Relaxed structures from a DFT study of Cu on Ga's site at the Ga core of the 30° Shockley partial in GaAs (F-43m)

They can include metastable forms and reference structures, such as a clean host or a free molecule. Learned potentials proposed many of the starting structures, and made any amorphous part.

The defect in the dipole's cell (As288CuGa287, charge -1, net moment 1 μB), relaxed in r2SCAN:
576
Lattice="21.4436 -19.6645 0.9696 20.3312 19.6645 -0.8532 0 0 16.0337" pbc="T T T"
As 12.494 9.404 -0.359
Ga 28.727 10.237 -0.28
As 17.194 6.131 -0.182
Ga 26.462 6.944 -0.195
As 19.489 9.396 -0.164
As 26.429 9.395 -0.204
Ga 14.827 10.215 -0.235
Ga 21.806 10.212 -0.155
As 14.851 12.675 -0.212
As 21.917 2.852 -0.061
Ga 17.252 3.677 -0.115
Ga 24.222 3.67 -0.083
As 24.156 6.124 -0.142
Ga 19.514 6.942 -0.147
As 21.81 12.667 -0.125
Ga 17.182 13.49 -0.137
Ga 24.122 13.489 -0.149
As 17.242 15.946 -0.054
As 24.155 15.942 -0.077
Ga 19.576 16.777 -0.025
As 12.898 -0.434 0.099
Ga 15.159 0.397 0.053
Ga 22.036 0.4 0.063
Ga 12.951 -2.888 0.275
Ga 26.872 -2.855 0.259
As 29.296 -6.94 0.408
As 31.656 -3.579 0.42
Ga 10.726 -6.25 0.471
Ga 31.62 -6.056 0.502
As 10.716 -3.844 0.476
As 8.396 -6.995 0.601
Ga 6.125 -2.872 0.729
Ga 34.04 -2.806 0.81
As 6.208 -0.407 0.895
Ga 3.953 0.423 0.961
As 34.184 -0.386 1.105
As 41.207 -0.424 1.097
Ga 38.915 0.406 1.152
As 4.224 2.876 1.201
Ga 6.587 3.672 1.272
As 6.639 6.135 1.371
Ga 34.476 3.794 1.466
As 34.546 6.225 1.519
Ga 8.984 6.921 1.553
Ga 11.326 10.249 1.619
Cu 32.227 0.661 1.669
As 11.415 2.796 1.682
As 32.239 2.952 1.666
As 13.686 6.123 1.722
Ga 29.919 6.997 1.682
As 29.895 9.437 1.7
Ga 13.728 3.662 1.795
Ga 27.68 3.686 1.847
As 27.627 6.141 1.8
Ga 16.012 6.941 1.806
As 15.999 9.399 1.783
As 22.962 9.39 1.845
Ga 18.324 10.213 1.837
Ga 25.271 10.206 1.808
As 25.264 12.655 1.838
As 9.512 -0.608 1.937
As 18.432 2.855 1.913
As 25.387 2.853 1.925
Ga 20.743 3.67 1.927
As 20.68 6.123 1.866
Ga 22.992 6.937 1.859
As 18.339 12.669 1.868
Ga 20.66 13.489 1.889
Ga 25.543 0.398 2.036
As 20.711 15.944 1.969
Ga 23.03 16.778 1.953
As 16.27 -0.415 2.103
As 23.237 -0.418 2.066
As 30.242 -0.372 2.121
Ga 11.695 0.367 2.079
Ga 18.568 0.405 2.068
As 18.729 -16.791 2.191
Ga 21.042 -15.961 2.166
As 21.107 -13.505 2.245
As 21.049 -3.682 2.193
Ga 16.397 -2.866 2.212
Ga 23.362 -2.869 2.2
Ga 23.428 -12.688 2.259
Ga 16.513 -12.647 2.298
As 16.512 -10.202 2.327
As 23.45 -10.231 2.289
Ga 18.819 -9.394 2.286
Ga 25.774 -9.42 2.335
As 25.767 -6.963 2.312
As 18.794 -6.944 2.27
Ga 14.151 -6.144 2.344
Ga 21.106 -6.133 2.258
As 14.103 -3.693 2.289
As 28.062 -3.688 2.296
Ga 30.373 -2.793 2.341
Ga 28.091 -6.141 2.383
As 30.448 -10.265 2.486
Ga 11.877 -9.428 2.459
As 11.859 -6.988 2.486
As 32.787 -6.939 2.539
Ga 9.546 -2.959 2.458
Ga 7.235 -6.19 2.621
As 7.25 -3.754 2.684
Ga 35.127 -6.152 2.751
As 35.176 -3.695 2.823
Ga 37.524 -2.882 2.924
Ga 7.523 0.398 2.885
As 2.836 -0.422 2.966
Ga 0.552 0.416 3.021
As 37.704 -0.42 3.125
Ga 35.406 0.428 3.079
As 7.781 2.835 3.283
As 35.61 2.885 3.415
Ga 33.382 6.995 3.543
Ga 10.157 3.581 3.603
Ga 31.073 3.806 3.605
As 10.162 6.069 3.594
As 31.063 6.234 3.687
Ga 12.489 6.926 3.699
As 12.493 9.402 3.651
Ga 28.738 10.229 3.722
As 14.926 2.846 3.842
As 17.189 6.122 3.827
Ga 26.464 6.95 3.807
As 19.489 9.392 3.844
As 26.433 9.4 3.802
Ga 14.824 10.217 3.775
As 14.843 12.681 3.798
As 21.919 2.852 3.942
As 28.826 2.882 3.86
Ga 17.248 3.667 3.896
Ga 24.22 3.671 3.918
As 24.16 6.125 3.862
Ga 19.51 6.937 3.862
Ga 21.806 10.21 3.852
As 21.815 12.666 3.882
Ga 17.175 13.491 3.871
Ga 24.129 13.488 3.858
As 24.173 15.945 3.932
Ga 28.932 0.421 3.975
As 17.229 15.948 3.953
Ga 19.559 16.777 3.983
As 19.768 -0.418 4.064
As 26.656 -0.424 4.092
Ga 15.064 0.398 4.089
Ga 22.062 0.401 4.051
As 22.184 -16.786 4.164
Ga 17.581 -15.96 4.209
Ga 24.516 -15.959 4.179
As 17.576 -3.689 4.211
As 24.538 -3.692 4.23
Ga 19.877 -2.869 4.186
As 12.751 -0.437 4.179
As 17.641 -13.501 4.286
As 24.584 -13.502 4.266
Ga 19.952 -12.682 4.257
Ga 26.918 -12.693 4.332
As 19.968 -10.225 4.287
Ga 15.349 -9.406 4.343
Ga 22.284 -9.411 4.289
As 15.327 -6.959 4.331
As 22.268 -6.956 4.272
Ga 17.63 -6.139 4.275
Ga 24.589 -6.147 4.299
Ga 12.938 -2.884 4.295
Ga 26.859 -2.874 4.26
As 13.048 -10.236 4.431
As 26.948 -10.231 4.354
As 29.29 -6.947 4.416
As 31.631 -3.615 4.414
Ga 29.282 -9.419 4.463
Ga 10.683 -6.151 4.494
Ga 31.622 -6.093 4.513
As 10.646 -3.691 4.51
As 8.388 -6.992 4.607
Ga 6.16 -2.902 4.73
Ga 33.988 -2.874 4.82
As 6.344 -0.437 4.877
Ga 4.046 0.415 4.96
As 34.269 -0.411 5.135
As 41.13 -0.421 5.107
Ga 38.837 0.418 5.157
As 4.24 2.874 5.205
Ga 6.592 3.681 5.271
As 6.642 6.141 5.375
Ga 32.175 0.661 5.539
Ga 34.532 3.753 5.46
As 34.53 6.193 5.531
As 32.203 3.045 5.65
Ga 8.986 6.924 5.559
Ga 11.327 10.245 5.63
As 11.382 2.78 5.705
As 13.676 6.107 5.734
Ga 29.905 7.004 5.705
As 29.892 9.44 5.714
Ga 13.72 3.641 5.811
As 27.616 6.146 5.811
Ga 16.007 6.93 5.814
As 15.996 9.391 5.788
Ga 18.322 10.207 5.843
Ga 25.271 10.199 5.817
As 25.259 12.648 5.85
As 18.442 2.854 5.918
As 25.372 2.855 5.934
Ga 20.75 3.669 5.934
Ga 27.66 3.695 5.851
As 20.683 6.122 5.872
Ga 22.995 6.935 5.865
As 22.962 9.386 5.853
As 18.339 12.664 5.87
Ga 20.66 13.486 5.892
Ga 18.603 0.405 6.047
As 20.709 15.942 5.966
Ga 23.026 16.779 5.95
As 16.317 -0.424 6.061
As 23.196 -0.425 6.085
As 30.106 -0.416 6.056
Ga 25.483 0.402 6.065
As 18.711 -16.786 6.202
Ga 21.031 -15.958 6.177
As 21.042 -3.689 6.206
Ga 16.415 -2.876 6.209
Ga 23.352 -2.876 6.212
Ga 11.622 0.37 6.239
As 21.1 -13.502 6.255
Ga 16.504 -12.667 6.306
Ga 23.422 -12.682 6.269
As 16.503 -10.219 6.338
As 23.449 -10.225 6.298
Ga 18.812 -9.406 6.296
Ga 25.776 -9.415 6.347
As 18.789 -6.955 6.283
As 25.77 -6.956 6.321
Ga 14.165 -6.162 6.341
Ga 21.1 -6.142 6.269
As 14.125 -3.712 6.277
As 28.064 -3.675 6.31
Ga 11.881 -9.449 6.441
As 11.873 -7.014 6.44
Ga 28.099 -6.138 6.395
Ga 30.405 -2.862 6.369
As 30.449 -10.264 6.495
As 32.787 -6.944 6.556
Ga 7.232 -6.211 6.635
Ga 9.53 -3.012 6.616
As 7.227 -3.774 6.718
Ga 35.123 -6.144 6.763
As 35.158 -3.677 6.849
Ga 37.514 -2.881 6.932
As 2.832 -0.418 6.926
Ga 0.549 0.42 6.984
Ga 7.34 0.426 6.966
As 9.515 -0.619 7.242
As 37.659 -0.416 7.15
Ga 35.363 0.453 7.26
As 7.756 2.848 7.295
As 35.591 2.904 7.465
Ga 10.15 3.594 7.627
As 10.154 6.076 7.605
Ga 33.376 6.99 7.564
Ga 31.052 3.762 7.72
As 31.062 6.202 7.688
Ga 12.488 6.925 7.709
As 12.494 9.4 7.66
Ga 28.727 10.225 7.732
As 14.951 2.848 7.849
As 17.198 6.128 7.833
Ga 26.457 6.942 7.825
As 26.428 9.391 7.814
Ga 14.827 10.214 7.778
As 14.85 12.678 7.798
As 28.795 2.887 7.868
Ga 17.263 3.676 7.901
Ga 24.219 3.671 7.937
As 24.153 6.123 7.875
Ga 19.517 6.939 7.869
As 19.49 9.393 7.851
Ga 21.806 10.207 7.861
As 21.806 12.661 7.89
Ga 17.183 13.488 7.874
Ga 24.118 13.479 7.867
As 17.24 15.944 7.949
As 24.138 15.932 7.938
Ga 28.93 0.445 8.031
As 21.917 2.85 7.955
Ga 19.571 16.777 7.984
As 12.969 -0.461 8.131
As 19.741 -0.418 8.085
As 26.656 -0.422 8.077
Ga 15.217 0.407 8.064
Ga 22.038 0.398 8.076
As 22.185 -16.785 8.164
Ga 17.578 -15.958 8.228
Ga 24.517 -15.957 8.181
As 17.57 -3.69 8.225
As 24.535 -3.691 8.238
Ga 19.872 -2.87 8.198
As 17.634 -13.501 8.3
As 24.584 -13.501 8.27
Ga 19.948 -12.683 8.268
Ga 26.92 -12.697 8.341
As 19.966 -10.227 8.297
Ga 22.283 -9.412 8.3
As 15.319 -6.964 8.344
As 22.269 -6.957 8.281
Ga 17.624 -6.142 8.287
Ga 24.589 -6.146 8.31
Ga 12.99 -2.921 8.294
Ga 26.854 -2.871 8.278
As 13.034 -10.23 8.442
As 26.948 -10.233 8.364
Ga 15.341 -9.414 8.354
As 29.29 -6.945 8.429
As 31.642 -3.606 8.449
Ga 29.282 -9.418 8.472
Ga 10.735 -6.305 8.484
Ga 31.622 -6.088 8.527
As 10.759 -3.897 8.489
As 8.395 -7.007 8.615
Ga 6.104 -2.901 8.74
Ga 34.002 -2.808 8.862
As 6.139 -0.429 8.896
Ga 3.9 0.44 8.979
As 41.181 -0.422 9.096
Ga 38.892 0.415 9.143
As 34.136 -0.358 9.244
As 4.219 2.883 9.218
Ga 6.586 3.678 9.293
As 6.637 6.139 9.39
Ga 34.484 3.753 9.516
As 34.526 6.192 9.55
Ga 8.982 6.925 9.573
Ga 11.328 10.246 9.639
As 11.429 2.806 9.694
As 32.185 2.999 9.705
As 13.691 6.126 9.739
Ga 29.904 7.006 9.707
As 29.892 9.442 9.717
As 9.583 -0.625 9.786
Ga 13.746 3.668 9.813
As 27.62 6.138 9.823
Ga 16.018 6.941 9.82
As 16.002 9.398 9.794
Ga 25.273 10.206 9.828
As 18.44 2.856 9.931
As 25.38 2.854 9.95
Ga 20.75 3.671 9.948
Ga 27.673 3.684 9.904
As 20.683 6.124 9.884
Ga 22.995 6.937 9.88
As 22.963 9.39 9.863
Ga 18.326 10.212 9.851
As 18.339 12.668 9.88
As 25.265 12.656 9.854
Ga 20.66 13.487 9.904
As 30.034 -0.412 10.038
As 20.706 15.943 9.978
Ga 23.023 16.775 9.968
As 16.304 -0.418 10.115
As 23.214 -0.423 10.092
Ga 11.774 0.388 10.065
Ga 18.595 0.407 10.086
Ga 25.507 0.402 10.077
As 18.72 -16.788 10.208
Ga 21.036 -15.958 10.182
As 21.044 -3.687 10.214
Ga 16.417 -2.871 10.228
Ga 23.356 -2.874 10.224
As 21.102 -13.503 10.263
Ga 16.499 -12.668 10.323
Ga 23.424 -12.686 10.278
As 16.502 -10.219 10.348
As 23.448 -10.229 10.307
Ga 18.812 -9.406 10.306
As 18.79 -6.954 10.291
As 25.765 -6.96 10.331
Ga 21.101 -6.14 10.278
As 14.127 -3.71 10.31
As 28.048 -3.685 10.323
Ga 25.773 -9.417 10.356
Ga 14.163 -6.161 10.359
Ga 28.091 -6.142 10.407
Ga 9.564 -3.013 10.423
Ga 30.368 -2.831 10.371
Ga 32.166 0.659 10.418
As 30.448 -10.262 10.504
Ga 11.882 -9.448 10.477
As 11.872 -7.011 10.5
As 32.793 -6.942 10.563
Ga 7.238 -6.194 10.635
As 7.253 -3.752 10.692
Ga 35.135 -6.153 10.764
As 35.19 -3.694 10.841
Ga 7.493 0.401 10.791
Ga 37.545 -2.89 10.937
As 2.813 -0.425 10.976
Ga 0.537 0.421 11.023
As 37.78 -0.436 11.137
Ga 35.499 0.372 11.212
As 7.802 2.821 11.285
As 35.615 2.857 11.461
Ga 10.179 3.587 11.626
As 10.164 6.072 11.607
Ga 33.38 6.995 11.581
Ga 31.089 3.85 11.732
As 31.052 6.266 11.706
Ga 12.493 6.928 11.717
As 12.495 9.402 11.669
Ga 28.735 10.238 11.741
As 17.194 6.128 11.843
Ga 26.466 6.949 11.836
As 26.434 9.401 11.822
Ga 14.829 10.213 11.786
As 14.851 12.672 11.807
As 14.936 2.853 11.86
As 28.847 2.862 11.887
Ga 17.256 3.673 11.913
As 24.161 6.125 11.884
Ga 19.514 6.941 11.879
As 19.491 9.396 11.861
Ga 21.808 10.213 11.87
As 21.816 12.67 11.899
Ga 17.181 13.485 11.887
Ga 24.131 13.492 11.875
As 24.177 15.949 11.942
As 21.922 2.853 11.966
Ga 24.225 3.67 11.951
As 17.241 15.94 11.969
Ga 19.568 16.774 11.999
As 19.771 -0.416 12.096
As 26.639 -0.422 12.114
Ga 15.092 0.406 12.083
Ga 22.066 0.402 12.09
Ga 28.926 0.383 12.076
As 22.181 -16.783 12.177
Ga 17.576 -15.961 12.234
Ga 24.514 -15.955 12.198
As 17.578 -3.688 12.236
Ga 19.879 -2.868 12.209
As 12.791 -0.438 12.152
As 17.639 -13.503 12.309
As 24.584 -13.499 12.283
Ga 19.95 -12.683 12.277
As 19.966 -10.226 12.307
Ga 22.283 -9.411 12.309
As 22.267 -6.956 12.292
Ga 17.631 -6.139 12.296
Ga 24.587 -6.145 12.321
As 24.534 -3.692 12.251
Ga 12.947 -2.888 12.298
Ga 26.853 -2.868 12.297
Ga 26.919 -12.691 12.354
As 26.951 -10.227 12.372
Ga 15.349 -9.406 12.365
As 15.328 -6.959 12.355
As 29.299 -6.937 12.435
As 31.659 -3.585 12.437
As 13.05 -10.235 12.456
Ga 29.286 -9.411 12.482
Ga 10.687 -6.152 12.489
Ga 31.629 -6.069 12.528
As 10.654 -3.692 12.492
As 8.389 -6.984 12.624
Ga 6.166 -2.895 12.745
As 6.373 -0.432 12.843
Ga 34.047 -2.846 12.852
Ga 4.062 0.412 12.946
Ga 32.269 0.652 12.915
As 41.172 -0.427 13.124
As 34.405 -0.432 13.245
Ga 38.896 0.418 13.178
As 4.245 2.87 13.216
Ga 6.603 3.662 13.289
As 6.648 6.129 13.386
Ga 34.517 3.749 13.498
As 34.538 6.193 13.557
Ga 8.989 6.921 13.577
Ga 11.326 10.253 13.645
As 11.401 2.799 13.71
As 32.233 2.984 13.678
Ga 29.903 7.022 13.734
As 29.89 9.456 13.733
Ga 13.727 3.655 13.828
As 13.684 6.118 13.75
As 27.624 6.136 13.832
Ga 16.012 6.94 13.831
As 15.999 9.398 13.805
Ga 25.271 10.207 13.836
As 18.439 2.858 13.939
Ga 27.69 3.676 13.885
As 20.683 6.125 13.892
Ga 22.995 6.938 13.886
As 22.962 9.391 13.871
Ga 18.325 10.212 13.862
As 18.342 12.668 13.891
As 25.263 12.655 13.867
Ga 20.663 13.49 13.911
As 30.268 -0.341 14.04
As 25.39 2.854 13.96
Ga 20.748 3.671 13.955
As 20.717 15.946 13.986
Ga 23.037 16.783 13.969
As 16.297 -0.416 14.086
As 23.219 -0.419 14.119
Ga 11.598 0.374 14.147
Ga 18.588 0.407 14.071
Ga 25.519 0.401 14.117
As 18.72 -16.784 14.22
Ga 21.035 -15.955 14.194
As 21.044 -3.684 14.228
Ga 16.403 -2.867 14.225
Ga 23.355 -2.871 14.236
As 21.106 -13.499 14.272
Ga 16.505 -12.661 14.33
Ga 23.426 -12.678 14.287
As 23.453 -10.221 14.315
Ga 18.814 -9.4 14.317
As 18.79 -6.949 14.304
As 25.779 -6.948 14.338
Ga 21.101 -6.136 14.289
As 14.111 -3.697 14.301
As 28.086 -3.657 14.325
As 16.506 -10.212 14.36
Ga 25.78 -9.408 14.365
Ga 14.157 -6.147 14.358
Ga 28.107 -6.119 14.412
Ga 30.418 -2.781 14.371
As 30.451 -10.265 14.51
Ga 11.876 -9.424 14.459
As 11.862 -6.987 14.459
As 32.788 -6.935 14.571
Ga 9.533 -2.963 14.58
Ga 7.234 -6.193 14.656
As 7.238 -3.757 14.732
Ga 35.135 -6.163 14.774
As 35.191 -3.715 14.858
As 2.868 -0.416 14.938
Ga 7.405 0.407 14.947
Ga 37.535 -2.886 14.951
Ga 0.578 0.418 15.009
As 9.575 -0.599 15.053
As 37.767 -0.429 15.167
Ga 35.493 0.421 15.289
As 7.766 2.838 15.311
As 35.614 2.892 15.483
Ga 10.154 3.584 15.64
As 10.158 6.071 15.62
Ga 33.375 7.013 15.575
Ga 31.115 3.757 15.742
As 31.074 6.204 15.694
Ga 12.487 6.929 15.724
As 14.941 2.846 15.868
As 28.849 2.873 15.89
As 19.734 -0.414 16.106
As 26.765 -0.403 16.102
Ga 29.103 0.424 16.092
As 22.192 -16.785 16.18
Ga 17.578 -15.954 16.246
Ga 24.525 -15.962 16.198
As 17.56 -3.679 16.243
Ga 19.865 -2.865 16.216
As 17.647 -13.496 16.317
As 24.589 -13.504 16.285
Ga 19.955 -12.679 16.285
As 19.973 -10.222 16.314
Ga 22.289 -9.406 16.316
As 22.276 -6.951 16.298
Ga 17.619 -6.131 16.304
Ga 24.596 -6.137 16.325
As 24.551 -3.682 16.253
Ga 26.926 -12.701 16.354
As 26.953 -10.235 16.378
Ga 15.341 -9.397 16.371
As 15.313 -6.948 16.363
As 13.032 -10.206 16.457
Ga 29.285 -9.414 16.487
